Relaxed point defects in Ag2Ga2SeS3 (C2)

Each is one defect in a periodic cell, named by the atoms that it adds and removes. Nearby atoms may have rearranged, and its site needn't be the most stable one. Unless it was free, the lattice is the bulk crystal's, which may come from another functional.

Co in place of one Ga atom (Ag12CoGa11S18Se6, atomic moments summing to 3.5 μB), loosely relaxed in r2SCAN:
48
Lattice="3.2289 -8.6473 5.1321 3.2289 8.6473 5.1321 -5.5389 0 10.3587" pbc="T T T"
S 1.056 4.215 3.573
S 1.054 -1.544 3.653
Ag -0.81 0.018 4.45
Se 3.211 1.228 5.141
Se 3.247 -4.608 5.165
Ag 1.247 2.947 5.748
Ag 1.319 -2.904 5.788
S -0.581 1.347 6.65
Co 3.701 -5.887 7.109
Ga 3.684 -0.091 7.105
Ga 3.683 5.668 7.09
S 1.871 -7.011 7.723
S 1.859 -1.324 7.744
S 1.834 4.454 7.715
Ga 0.005 -5.865 8.348
Ga 0.008 -0.102 8.337
Ga -0.005 5.668 8.357
S -1.718 -1.533 8.821
S 4.284 1.346 8.795
S -1.726 4.23 8.839
Ag 2.434 2.891 9.64
Ag 2.482 -2.933 9.651
Ag -3.54 0.027 9.715
Se 0.458 -4.55 10.319
Se 0.448 1.217 10.306
Se 0.461 6.992 10.308
Ag -1.514 -2.879 10.995
Ag 4.499 0.039 11.002
Ag -1.559 2.83 11.012
S 2.646 -1.534 11.792
S 2.654 4.244 11.794
S -3.404 1.345 11.88
Ga 0.925 -5.867 12.279
Ga 0.919 -0.098 12.266
Ga 0.92 5.67 12.264
S -0.919 -7.07 12.911
S -0.917 -1.313 12.906
S -0.932 4.46 12.878
Ga -2.769 -5.845 13.537
Ga -2.761 -0.095 13.529
Ga -2.777 5.674 13.531
S 1.503 1.351 13.951
Ag -0.386 -2.896 14.826
Ag -0.35 2.891 14.795
Se -2.305 6.992 15.492
Ag 1.713 0.021 16.125
S -0.131 -1.521 16.97
S -0.141 4.227 16.969

Co in place of one Ga atom (Ag12CoGa11S18Se6, charge +2, atomic moments summing to 1.9 μB), relaxed in r2SCAN:
48
Lattice="3.2289 -8.6473 5.1321 3.2289 8.6473 5.1321 -5.5389 0 10.3587" pbc="T T T"
S 1.046 4.213 3.592
S 1.029 -1.538 3.668
Ag -0.824 0.021 4.454
Se 3.232 1.238 5.146
Se 3.269 -4.609 5.209
Ag 1.269 2.935 5.739
Ag 1.356 -2.885 5.777
S -0.565 1.346 6.642
Co 3.726 -5.88 7.129
Ga 3.689 -0.08 7.129
Ga 3.681 5.65 7.098
S 1.908 -7.007 7.72
S 1.868 -1.33 7.746
S 1.811 4.449 7.703
Ga 0.018 -5.843 8.338
Ga -0.005 -0.119 8.337
Ga -0.044 5.655 8.346
S -1.747 -1.543 8.813
S 4.279 1.353 8.826
S -1.787 4.226 8.838
Ag 2.49 -2.941 9.643
Ag 2.417 2.907 9.634
Ag -3.554 0.02 9.742
Se 0.456 -4.527 10.316
Se 0.44 1.237 10.293
Se 0.437 7.003 10.291
Ag -1.522 -2.873 10.972
Ag 4.512 0.036 11.031
Ag -1.545 2.823 10.995
S 2.656 -1.532 11.772
S 2.685 4.251 11.775
S -3.401 1.363 11.869
Ga 0.922 -0.096 12.247
Ga 0.924 5.659 12.241
Ga 0.909 -5.888 12.268
S -0.936 -7.099 12.919
S -0.929 -1.304 12.893
S -0.924 4.442 12.88
Ga -2.75 5.67 13.534
Ga -2.77 -5.861 13.554
Ga -2.772 -0.095 13.551
S 1.52 1.351 13.942
Ag -0.424 -2.875 14.823
Ag -0.299 2.898 14.809
Se -2.299 6.994 15.504
Ag 1.679 0.022 16.097
S -0.125 -1.536 16.964
S -0.122 4.22 16.983

Co in place of one Ga atom (Ag12CoGa11S18Se6, charge +4, atomic moments summing to 1.9 μB), loosely relaxed in r2SCAN:
48
Lattice="3.2289 -8.6473 5.1321 3.2289 8.6473 5.1321 -5.5389 0 10.3587" pbc="T T T"
S 1.055 4.194 3.583
S 1.029 -1.523 3.695
Ag -0.86 0.026 4.429
Se 3.281 -4.599 5.217
Se 3.219 1.252 5.157
Se 3.241 7.001 5.154
Ag 1.374 -2.89 5.783
Ag 1.237 2.964 5.755
S -0.571 1.34 6.618
Co 3.718 -5.9 7.127
Ga 3.684 -0.091 7.129
Ga 3.713 5.658 7.113
S 1.899 -7.008 7.705
S 1.831 4.454 7.702
S 1.855 -1.337 7.753
Ga -0.019 -5.844 8.326
Ga -0.013 -0.108 8.326
Ga -0.034 5.66 8.34
S -1.741 -1.554 8.846
S 4.263 1.36 8.833
S -1.78 4.234 8.843
Ag 2.517 -2.938 9.635
Ag 2.384 2.895 9.626
Ag -3.559 0.006 9.729
Se 0.49 -4.538 10.301
Se 0.424 1.244 10.295
Se 0.431 7.017 10.296
Ag -1.463 -2.897 10.974
Ag 4.506 0.034 11.019
Ag -1.554 2.829 10.997
S 2.658 -1.524 11.755
S -3.403 1.365 11.842
S 2.694 4.252 11.751
Ga 0.908 -0.098 12.249
Ga 0.932 5.659 12.242
Ga 0.916 -5.889 12.284
S -0.93 -7.111 12.928
S -0.946 -1.306 12.896
S -0.917 4.431 12.88
Ga -2.736 5.67 13.531
Ga -2.762 -5.87 13.568
Ga -2.773 -0.087 13.555
S 1.49 1.357 13.95
Ag -0.424 -2.875 14.82
Ag -0.336 2.9 14.834
Ag 1.69 0.023 16.098
S -0.122 -1.543 16.959
S -0.074 4.226 16.984

Co in place of one Ga atom (Ag12CoGa11S18Se6, charge -2, atomic moments summing to 1.9 μB), loosely relaxed in r2SCAN:
48
Lattice="3.2289 -8.6473 5.1321 3.2289 8.6473 5.1321 -5.5389 0 10.3587" pbc="T T T"
S 1.053 -1.534 3.661
S 1.048 4.289 3.739
Ag -0.843 0.071 4.378
Se 3.248 -4.659 5.19
Ag 1.324 -2.98 5.753
Ag 1.283 2.881 5.817
S -0.591 1.335 6.649
Ga 3.692 -0.108 7.071
Ga 3.685 5.715 7.084
Co 3.796 -5.783 7.229
S 1.914 -6.976 7.672
S 1.829 -1.321 7.683
S 1.859 4.473 7.742
Ga 0.066 -5.936 8.342
Ga 0.008 -0.105 8.334
Ga -0.005 5.656 8.364
S 4.3 1.33 8.744
S -1.706 -1.55 8.821
S -1.708 4.206 8.846
Ag 2.457 -2.835 9.642
Ag 2.49 2.88 9.648
Ag -3.491 0.039 9.685
Se 0.457 -4.549 10.309
Se 0.469 1.213 10.304
Se 0.481 6.987 10.308
Ag -1.509 -2.891 11.013
Ag 4.482 0.077 11.011
Ag -1.6 2.801 11.046
S 2.636 -1.533 11.819
S -3.457 1.325 11.83
S 2.633 4.222 11.824
Ga 0.921 -5.861 12.265
Ga 0.915 -0.097 12.285
Ga 0.917 5.651 12.267
S -0.927 -7.059 12.87
S -0.904 -1.322 12.915
S -0.951 4.49 12.874
Ga -2.785 -0.078 13.43
Ga -2.763 -5.787 13.548
Ga -2.815 5.677 13.603
S 1.489 1.347 13.966
Ag -0.459 -2.962 14.809
Ag -0.383 2.889 14.766
Se -2.318 1.179 15.461
Se -2.295 7.053 15.504
Ag 1.712 -0.024 16.13
S -0.174 4.242 16.923
S -0.137 -1.559 16.976

Co in place of one Ga atom (Ag12CoGa11S18Se6, charge -1, atomic moments summing to 2.7 μB), loosely relaxed in r2SCAN:
48
Lattice="3.2289 -8.6473 5.1321 3.2289 8.6473 5.1321 -5.5389 0 10.3587" pbc="T T T"
S 1.053 4.234 3.61
S 1.06 -1.537 3.656
Ag -0.819 0.024 4.451
Se 3.204 1.211 5.136
Ag 1.319 -2.922 5.785
Ag 1.249 2.953 5.77
S -0.581 1.353 6.656
Co 3.7 -5.887 7.119
Ga 3.692 -0.099 7.087
Ga 3.688 5.693 7.092
S 1.841 -7.037 7.729
S 1.849 -1.317 7.721
S 1.85 4.464 7.73
Ga 0.013 -0.097 8.334
Ga 0.011 -5.888 8.35
Ga -0.004 5.662 8.358
S -1.713 -1.529 8.821
S 4.291 1.337 8.772
S -1.713 4.22 8.843
Ag 2.476 -2.912 9.639
Ag 2.467 2.892 9.648
Ag -3.525 0.039 9.704
Se 0.449 -4.551 10.318
Se 0.471 1.214 10.304
Se 0.463 6.982 10.312
Ag -1.517 -2.88 10.996
Ag 4.493 0.035 10.993
Ag -1.544 2.832 11.026
S 2.638 -1.545 11.796
S 2.642 4.241 11.81
S -3.383 1.328 11.862
Ga 0.921 -5.863 12.276
Ga 0.92 -0.103 12.269
Ga 0.917 5.664 12.274
S -0.927 -7.063 12.892
S -0.909 -1.316 12.907
S -0.935 4.476 12.89
Ga -2.767 -5.825 13.547
Ga -2.761 -0.086 13.5
Ga -2.799 5.669 13.556
S 1.485 1.349 13.953
Ag -0.393 -2.908 14.817
Ag -0.379 2.885 14.793
Se -2.289 -4.591 15.501
Se -2.301 7.007 15.493
Ag 1.715 0.011 16.119
S -0.124 -1.529 16.974
S -0.153 4.231 16.959

Co in place of one Ga atom (Ag12CoGa11S18Se6, charge +1, atomic moments summing to 2.7 μB), loosely relaxed in r2SCAN:
48
Lattice="3.2289 -8.6473 5.1321 3.2289 8.6473 5.1321 -5.5389 0 10.3587" pbc="T T T"
S 1.038 4.211 3.566
S 1.051 -1.542 3.651
Ag -0.816 0.006 4.456
Se 3.221 1.244 5.145
Se 3.227 6.984 5.13
Se 3.243 -4.609 5.183
Ag 1.264 2.944 5.736
Ag 1.334 -2.881 5.774
S -0.57 1.345 6.649
Co 3.714 -5.882 7.109
Ga 3.681 -0.084 7.117
Ga 3.675 5.656 7.086
S 1.91 -7.013 7.724
S 1.822 4.447 7.714
S 1.863 -1.334 7.752
Ga 0.019 -5.859 8.338
Ga -0.004 -0.116 8.34
Ga -0.015 5.672 8.354
S -1.732 -1.543 8.824
S 4.279 1.347 8.816
S -1.755 4.244 8.845
Ag 2.429 2.894 9.641
Ag 2.48 -2.946 9.659
Ag -3.556 0.014 9.724
Se 0.461 -4.553 10.321
Se 0.444 1.222 10.298
Se 0.451 6.992 10.306
Ag -1.507 -2.878 10.989
Ag 4.502 0.039 11.023
Ag -1.541 2.815 10.993
S 2.643 -1.527 11.782
S 2.672 4.252 11.785
S -3.415 1.366 11.866
Ga 0.929 -5.876 12.286
Ga 0.922 -0.083 12.267
Ga 0.914 5.661 12.258
S -0.918 -7.077 12.927
S -0.925 -1.295 12.895
S -0.938 4.439 12.876
Ga -2.775 -5.856 13.536
Ga -2.767 -0.081 13.543
Ga -2.773 5.674 13.516
S 1.529 1.348 13.956
Ag -0.411 -2.888 14.809
Ag -0.315 2.895 14.799
Ag 1.713 0.025 16.133
S -0.141 -1.521 16.958
S -0.132 4.229 16.978

Co in place of one Ga atom (Ag12CoGa11S18Se6, charge +3, atomic moments summing to 1.2 μB), loosely relaxed in r2SCAN:
48
Lattice="3.2289 -8.6473 5.1321 3.2289 8.6473 5.1321 -5.5389 0 10.3587" pbc="T T T"
S 1.038 4.198 3.589
S 1.008 -1.512 3.676
Ag -0.869 0.045 4.439
Se 3.253 -4.598 5.214
Se 3.215 1.253 5.163
Se 3.22 6.995 5.151
Ag 1.353 -2.868 5.773
Ag 1.236 2.959 5.76
S -0.583 1.348 6.631
Co 3.705 -5.885 7.125
Ga 3.676 -0.081 7.138
Ga 3.681 5.659 7.109
S 1.882 -6.993 7.706
S 1.804 4.46 7.712
S 1.846 -1.328 7.753
Ga -0.026 -5.832 8.322
Ga -0.029 -0.112 8.332
Ga -0.053 5.67 8.348
S -1.776 -1.534 8.834
S 4.26 1.357 8.837
S -1.798 4.238 8.844
Ag 2.494 -2.943 9.638
Ag 2.391 2.909 9.639
Ag -3.607 0.031 9.753
Se 0.458 -4.529 10.307
Se 0.421 1.245 10.291
Se 0.412 7.029 10.295
Ag -1.516 -2.88 10.968
Ag 4.486 0.032 11.04
Ag -1.559 2.83 10.99
S 2.636 -1.524 11.764
S 2.673 4.273 11.764
S -3.407 1.378 11.86
Ga 0.91 5.677 12.239
Ga 0.899 -5.883 12.278
Ga 0.895 -0.09 12.251
S -0.948 -7.098 12.921
S -0.957 -1.3 12.894
S -0.937 4.445 12.875
Ga -2.76 5.67 13.53
Ga -2.783 -5.865 13.567
Ga -2.783 -0.078 13.558
S 1.485 1.366 13.946
Ag -0.447 -2.878 14.824
Ag -0.346 2.914 14.827
Ag 1.649 0.035 16.101
S -0.14 -1.54 16.963
S -0.111 4.228 16.989
